Computed properties of YCu3Al2 (Cmmm)

The starting structure is a guess, made by putting other elements into another crystal's structure, and relaxing or resizing it with learned potentials.

Our DFT code relaxed the cell in r2SCAN, with our DFT code's soft PAW datasets, plane waves to 500 eV, Gaussian smearing of 0.1 eV. A copy was also relaxed with the hybrid HSE06 (our DFT code).

Computing times, on virtual CPUs of a shared AMD EPYC server
Method | k-points | One run
r2SCAN (our DFT code) | 8×8×9 | 67 s on 1 CPU
SCAN (VASP) | 8×8×9 | not given
OFR2 (VASP) | 8×8×9 | not given
HSE06 (our DFT code) | 7×7×7 | 48 s on 4 CPUs
One run is the wall time to compute the 6-atom cell from scratch, at fixed geometry with those k-points, plus any analysis of its bands, orbitals and charges, which differs between methods.

The plasma energy is the unscreened one, from the bands' slopes on the Fermi surface, which was sampled on a fine grid of its own, and not on the k-mesh. It is not the plasmon's energy, which is shifted by transitions between bands. Among metals that have been measured, Drude fits to optical data mostly come within 10% of such values for simple and noble metals. They are up to about 40% lower for transition metals and their compounds, and lower still for strongly correlated ones. The mean over directions is a root mean square. The resistivity is only the part that phonons cause in a perfect, ordered crystal, by the Boltzmann equation with harmonic phonons and no thermal expansion. In tests, half of 74 compounds measured 1.1 to 2 times r2SCAN's value, or 1.2 to 2.1 times PBEsol's, in part from their defects. A quarter measured more, carbides often several times as much, and a few about a third less than was computed. The mean over directions is the inverse of the mean conductivity, and is near a polycrystal's value. HSE06 tends to make a metal's bands too wide and its moments too large, so a GGA is often nearer to measurement.

Formation energy (eV/atom): r2SCAN gives −0.456, HSE06 gives −0.442
Volume per atom (Å³): r2SCAN gives 15.66, HSE06 gives 16.01
Resistivity from phonons at 300 K (mean over directions), in μΩ cm: r2SCAN gives 11.0
Drude plasma energy (mean over directions), in eV: r2SCAN gives 5.56

It has no band gap in r2SCAN. It has none in HSE06 either.

At 0 K, r2SCAN finds no imaginary vibration in a supercell of 72 atoms.

The crystal is orthorhombic (Cmmm). Its primitive cell in JSON:
{"lattice_angstrom": [[2.6198, -4.3716, 0.0], [2.6198, 4.3716, 0.0], [0.0, 0.0, 4.1028]], "species": ["Al", "Al", "Cu", "Cu", "Cu", "Y"], "fractional": [[0.0, 0.5, 0.5], [0.5, 0.0, 0.5], [0.5, 0.5, 0.5], [0.6629, 0.3371, 0.0], [0.3371, 0.6629, 0.0], [0.0, 0.0, 0.0]]}